Relaxed structures from a DFT study of these cases:
- a layer of atomic F on the Ni/Si-terminated NiSi(111) surface; axes b < a < c, 5.2 F atoms/nm²
- subsurface interstitial F under the Ni/Si-terminated NiSi(111) surface; axes b < a < c
- inward diffusion of F at the Ni/Si-terminated NiSi(111) surface; axes b < a < c
- outward diffusion of F at the Ni/Si-terminated NiSi(111) surface; axes b < a < c
- the transition state for diffusion of F into the Ni/Si-terminated NiSi(111) surface; axes b < a < c

They can include metastable forms, forms that only their symmetry keeps from distorting, and reference structures, such as a clean host or a free molecule. Many lattices were held, and may come from another functional. Learned potentials proposed many of the starting structures, and made any amorphous part.

A slab (4 F, 36 Ni and 40 Si atoms), relaxed in rev-vdW-DF2 with the first 26 atoms held:
80
Lattice="10.154 0 0 -0.47 7.5943 0 0 0 24.3" pbc="T T F"
Si 8.977 0.833 5.5
Si 3.665 4.63 5.5
Ni 1.128 0.699 5.714
Ni 5.97 4.496 5.714
Si 5.958 2.223 5.849
Si 0.646 6.02 5.849
Si 3.379 1.497 5.925
Si 8.221 5.294 5.925
Ni 8.209 3.022 6.06
Ni 2.897 6.819 6.06
Si 0.36 2.887 6.274
Si 5.202 6.684 6.274
Ni 7.278 0.711 7.01
Ni 1.966 4.508 7.01
Ni 4.285 3.147 7.279
Ni 9.127 6.944 7.279
Si 1.049 0.97 8.015
Si 5.891 4.768 8.015
Ni 3.354 0.836 8.229
Ni 8.196 4.633 8.229
Si 5.605 1.635 8.44
Si 8.184 2.361 8.365
Si 0.293 5.432 8.44
Si 2.872 6.158 8.365
Ni 0.281 3.159 8.575
Ni 5.123 6.956 8.575
Si 2.586 3.025 8.778
Si 7.432 6.825 8.78
Ni 4.191 4.649 9.548
Ni 9.509 0.86 9.568
Ni 6.504 3.292 9.798
Ni 1.179 7.083 9.81
Si 3.247 1.146 10.509
Si 8.099 4.927 10.527
Ni 5.568 1 10.733
Ni 0.253 4.802 10.783
Si 0.225 2.54 10.891
Si 5.075 6.324 10.866
Si 7.811 1.779 10.979
Si 2.501 5.571 10.964
Ni 2.488 3.31 11.108
Ni 7.326 7.099 11.099
Si 4.799 3.165 11.298
Si 9.63 6.963 11.337
Ni 1.531 1.021 12.006
Ni 6.39 4.809 12.019
Ni 3.385 7.271 12.242
Ni 8.703 3.471 12.315
Si 5.451 1.275 13.067
Si 0.093 5.069 13.158
Ni 7.774 1.133 13.278
Ni 2.45 4.937 13.291
Si 2.382 2.659 13.432
Si 4.698 5.741 13.394
Si 7.269 6.445 13.447
Si 10.002 1.918 13.478
Ni 4.658 3.446 13.567
Ni 9.495 7.228 13.61
Si 1.675 7.118 13.706
Si 6.977 3.306 13.753
Ni 3.739 1.187 14.583
Ni 8.54 5.05 14.836
Ni 5.564 7.381 14.812
Ni 0.678 3.606 14.884
Ni 4.499 5.129 15.576
Ni 9.896 1.278 15.688
Si 7.513 1.353 15.676
Si 2.143 5.249 15.658
Si 4.463 2.921 15.947
Ni 6.635 3.567 15.9
Ni 1.456 7.481 15.854
Si 2.003 2.13 16
Si 6.655 5.852 16.101
Si 9.567 6.618 16.172
Si 3.74 7.18 16.222
Si 8.969 3.286 16.302
F 6.847 6.272 17.663
F 9.528 6.247 17.757
F 3.93 7.568 17.79
F 9.136 3.502 17.899

A slab (4 F, 36 Ni and 40 Si atoms), relaxed in rev-vdW-DF2 with the first 26 atoms held:
80
Lattice="10.154 0 0 -0.47 7.5943 0 0 0 24.3" pbc="T T F"
Si 8.977 0.833 5.5
Si 3.665 4.63 5.5
Ni 1.128 0.699 5.714
Ni 5.97 4.496 5.714
Si 5.958 2.223 5.849
Si 0.646 6.02 5.849
Si 3.379 1.497 5.925
Si 8.221 5.294 5.925
Ni 8.209 3.022 6.06
Ni 2.897 6.819 6.06
Si 0.36 2.887 6.274
Si 5.202 6.684 6.274
Ni 7.278 0.711 7.01
Ni 1.966 4.508 7.01
Ni 4.285 3.147 7.279
Ni 9.127 6.944 7.279
Si 1.049 0.97 8.015
Si 5.891 4.768 8.015
Ni 3.354 0.836 8.229
Ni 8.196 4.633 8.229
Si 5.605 1.635 8.44
Si 8.184 2.361 8.365
Si 0.293 5.432 8.44
Si 2.872 6.158 8.365
Ni 0.281 3.159 8.575
Ni 5.123 6.956 8.575
Si 2.588 3.025 8.776
Si 7.424 6.829 8.796
Ni 9.5 0.84 9.532
Ni 4.197 4.651 9.564
Ni 6.497 3.293 9.81
Ni 1.196 7.083 9.82
Si 3.258 1.146 10.516
Si 8.071 4.955 10.516
Ni 0.234 4.804 10.69
Ni 5.566 1.011 10.77
Si 0.209 2.525 10.855
Si 5.076 6.335 10.89
Si 7.805 1.762 10.984
Si 2.503 5.557 10.982
Ni 2.479 3.3 11.1
Ni 7.328 7.106 11.156
Si 9.628 6.999 11.309
Si 4.81 3.192 11.356
Ni 1.539 1.056 12.016
Ni 6.407 4.841 12.058
Ni 8.69 3.467 12.207
Ni 3.362 7.261 12.263
Si 0.119 5.097 12.995
Si 5.453 1.286 13.115
Ni 2.46 4.957 13.331
Ni 7.756 1.213 13.384
Si 2.465 2.666 13.412
Si 4.711 5.756 13.412
Si 10.007 2.052 13.464
Ni 9.48 7.376 13.543
Ni 4.696 3.454 13.646
Si 7.301 6.46 13.595
Si 1.603 7.096 13.72
Si 7.058 3.495 13.854
Ni 3.675 1.107 14.55
F 9.715 4.793 14.661
Ni 0.987 3.449 14.929
Ni 5.48 7.368 14.88
Ni 7.999 5.158 15.513
Ni 4.355 5.127 15.593
Si 7.3 1.38 15.738
Ni 9.714 1.583 15.748
Si 2.099 5.248 15.774
Ni 1.152 7.373 15.872
Si 4.193 2.913 16.012
Ni 6.322 3.51 16.003
Si 9.049 7.026 16.029
Si 1.986 1.959 16.146
Si 3.565 7.18 16.228
Si 6.257 5.918 16.508
Si 8.502 3.254 16.759
F 4.197 0.019 17.79
F 6.332 6.305 18.081
F 8.678 3.309 18.373

A slab (4 F, 36 Ni and 40 Si atoms), relaxed in rev-vdW-DF2 with the first 26 atoms held:
80
Lattice="10.154 0 0 -0.47 7.5943 0 0 0 24.3" pbc="T T F"
Si 8.977 0.833 5.5
Si 3.665 4.63 5.5
Ni 1.128 0.699 5.714
Ni 5.97 4.496 5.714
Si 5.958 2.223 5.849
Si 0.646 6.02 5.849
Si 3.379 1.497 5.925
Si 8.221 5.294 5.925
Ni 8.209 3.022 6.06
Ni 2.897 6.819 6.06
Si 0.36 2.887 6.274
Si 5.202 6.684 6.274
Ni 7.278 0.711 7.01
Ni 1.966 4.508 7.01
Ni 4.285 3.147 7.279
Ni 9.127 6.944 7.279
Si 1.049 0.97 8.015
Si 5.891 4.768 8.015
Ni 3.354 0.836 8.229
Ni 8.196 4.633 8.229
Si 5.605 1.635 8.44
Si 8.184 2.361 8.365
Si 0.293 5.432 8.44
Si 2.872 6.158 8.365
Ni 0.281 3.159 8.575
Ni 5.123 6.956 8.575
Si 2.584 3.022 8.78
Si 7.432 6.824 8.783
Ni 4.187 4.647 9.54
Ni 9.512 0.863 9.561
Ni 6.502 3.293 9.792
Ni 1.185 7.086 9.806
Si 3.253 1.141 10.512
Si 8.09 4.921 10.537
Ni 5.578 1.001 10.747
Ni 0.249 4.804 10.775
Si 0.221 2.544 10.897
Si 5.076 6.319 10.872
Si 7.82 1.787 10.963
Si 2.5 5.568 10.966
Ni 2.49 3.308 11.109
Ni 7.327 7.095 11.104
Si 4.802 3.17 11.292
Si 9.635 6.966 11.316
Ni 1.531 1.028 12.008
Ni 6.389 4.797 12.044
Ni 3.374 7.266 12.248
Ni 8.692 3.467 12.332
Si 5.437 1.289 13.068
Si 0.088 5.09 13.147
Ni 7.744 1.125 13.226
Ni 2.454 4.968 13.294
Si 2.382 2.677 13.418
Si 4.703 5.754 13.388
Si 9.988 1.94 13.498
Si 7.283 6.43 13.465
Ni 4.641 3.461 13.554
Ni 9.481 7.271 13.59
Si 1.655 7.148 13.742
Si 6.987 3.321 13.825
Ni 3.732 1.185 14.574
Ni 0.718 3.624 14.829
Ni 5.587 7.393 14.803
Ni 8.557 5.002 14.872
Si 7.531 1.41 15.597
Ni 4.492 5.169 15.572
Si 2.15 5.278 15.656
Ni 9.874 1.423 15.767
Si 4.423 2.965 15.937
Si 9.531 6.748 15.92
Ni 1.463 7.503 15.924
Si 2.042 2.162 15.988
Ni 6.58 3.556 15.961
Si 6.676 5.851 16.095
Si 3.775 7.216 16.235
Si 9.263 3.514 16.638
F 6.979 6.318 17.632
F 7.964 3.468 17.717
F 4.453 0.018 17.798
F 0.141 4.028 17.81

A slab (4 F, 36 Ni and 40 Si atoms), relaxed in rev-vdW-DF2 with the first 26 atoms held:
80
Lattice="10.154 0 0 -0.47 7.5943 0 0 0 24.3" pbc="T T F"
Si 8.977 0.833 5.5
Si 3.665 4.63 5.5
Ni 1.128 0.699 5.714
Ni 5.97 4.496 5.714
Si 5.958 2.223 5.849
Si 0.646 6.02 5.849
Si 3.379 1.497 5.925
Si 8.221 5.294 5.925
Ni 8.209 3.022 6.06
Ni 2.897 6.819 6.06
Si 0.36 2.887 6.274
Si 5.202 6.684 6.274
Ni 7.278 0.711 7.01
Ni 1.966 4.508 7.01
Ni 4.285 3.147 7.279
Ni 9.127 6.944 7.279
Si 1.049 0.97 8.015
Si 5.891 4.768 8.015
Ni 3.354 0.836 8.229
Ni 8.196 4.633 8.229
Si 5.605 1.635 8.44
Si 8.184 2.361 8.365
Si 0.293 5.432 8.44
Si 2.872 6.158 8.365
Ni 0.281 3.159 8.575
Ni 5.123 6.956 8.575
Si 2.589 3.035 8.795
Si 7.424 6.811 8.789
Ni 9.496 0.837 9.537
Ni 4.195 4.651 9.572
Ni 6.493 3.279 9.817
Ni 1.208 7.109 9.831
Si 3.238 1.166 10.542
Si 8.11 4.923 10.504
Ni 0.297 4.844 10.582
Ni 5.546 1.002 10.76
Si 0.207 2.531 10.847
Si 5.081 6.321 10.883
Si 7.768 1.691 10.951
Si 2.512 5.576 11.045
Ni 2.474 3.323 11.146
Ni 7.341 7.058 11.145
Si 9.643 7.05 11.35
Si 4.799 3.179 11.363
Ni 6.415 4.815 12.043
Ni 1.528 1.096 12.063
Ni 8.57 3.308 12.166
Ni 3.431 7.289 12.272
F -0.118 4.705 12.635
Si 5.479 1.299 13.133
Ni 7.776 1.15 13.373
Si 4.793 5.782 13.435
Si 2.381 2.759 13.522
Ni 2.616 5.036 13.488
Si 7.327 6.424 13.537
Si 9.977 2.041 13.599
Ni 4.722 3.459 13.657
Ni 9.506 7.382 13.69
Si 7.066 3.427 13.839
Si 1.731 7.266 13.75
Si 0.321 5.402 14.138
Ni 3.736 1.195 14.641
Ni 5.607 7.389 14.903
Ni 0.713 3.556 15.22
Ni 8.452 5.091 15.199
Ni 4.513 5.15 15.62
Si 7.499 1.378 15.763
Ni 9.891 1.394 15.854
Si 2.231 5.183 15.933
Si 4.446 2.941 16.032
Ni 6.6 3.57 15.998
Ni 1.4 7.423 15.97
Si 2.095 2.06 16.136
Si 9.371 6.846 16.203
Si 6.607 5.892 16.328
Si 3.735 7.193 16.285
Si 8.894 3.307 16.551
F 4.422 0.012 17.845
F 6.716 6.26 17.914
F 9.054 3.583 18.145

A slab (4 F, 36 Ni and 40 Si atoms), relaxed in rev-vdW-DF2 with the first 26 atoms held:
80
Lattice="10.154 0 0 -0.47 7.5943 0 0 0 24.3" pbc="T T F"
Si 8.977 0.833 5.5
Si 3.665 4.63 5.5
Ni 1.128 0.699 5.714
Ni 5.97 4.496 5.714
Si 5.958 2.223 5.849
Si 0.646 6.02 5.849
Si 3.379 1.497 5.925
Si 8.221 5.294 5.925
Ni 8.209 3.022 6.06
Ni 2.897 6.819 6.06
Si 0.36 2.887 6.274
Si 5.202 6.684 6.274
Ni 7.278 0.711 7.01
Ni 1.966 4.508 7.01
Ni 4.285 3.147 7.279
Ni 9.127 6.944 7.279
Si 1.049 0.97 8.015
Si 5.891 4.768 8.015
Ni 3.354 0.836 8.229
Ni 8.196 4.633 8.229
Si 5.605 1.635 8.44
Si 8.184 2.361 8.365
Si 0.293 5.432 8.44
Si 2.872 6.158 8.365
Ni 0.281 3.159 8.575
Ni 5.123 6.956 8.575
Si 2.587 3.029 8.794
Si 7.427 6.817 8.785
Ni 9.502 0.852 9.545
Ni 4.202 4.642 9.557
Ni 6.5 3.285 9.81
Ni 1.195 7.089 9.814
Si 3.249 1.145 10.522
Si 8.089 4.927 10.53
Ni 0.256 4.797 10.702
Ni 5.553 0.993 10.762
Si 7.772 1.708 10.941
Si 0.227 2.535 10.886
Si 5.084 6.316 10.891
Si 2.544 5.567 10.953
Ni 2.499 3.313 11.149
Ni 7.321 7.072 11.147
Si 4.812 3.176 11.34
Si 9.605 7.015 11.3
Ni 1.551 1.042 12.027
Ni 6.407 4.818 12.07
Ni 8.582 3.331 12.168
Ni 3.38 7.261 12.266
Si 0.452 5.364 12.836
Si 5.435 1.279 13.117
Ni 7.753 1.185 13.368
Ni 2.559 4.993 13.418
Si 4.758 5.788 13.435
Si 10.022 1.931 13.484
Si 2.374 2.7 13.497
Ni 4.635 3.462 13.615
Si 7.278 6.471 13.56
Ni 9.522 7.301 13.601
Si 6.93 3.384 13.839
F 9.496 4.483 13.807
Si 1.704 7.215 13.815
Ni 3.717 1.176 14.627
Ni 5.555 7.408 14.908
Ni 0.82 3.516 15.072
Ni 8.167 5.162 15.303
Ni 4.421 5.15 15.614
Ni 9.807 1.432 15.731
Si 7.435 1.41 15.768
Si 2.101 5.265 15.789
Si 4.36 2.941 16.029
Ni 6.499 3.55 16.028
Si 9.344 6.843 16.026
Ni 1.335 7.467 15.965
Si 2.056 2.087 16.165
Si 3.672 7.195 16.292
Si 6.436 5.913 16.408
Si 8.889 3.361 16.533
F 4.343 0.009 17.856
F 6.596 6.293 17.98
F 9.063 3.501 18.145
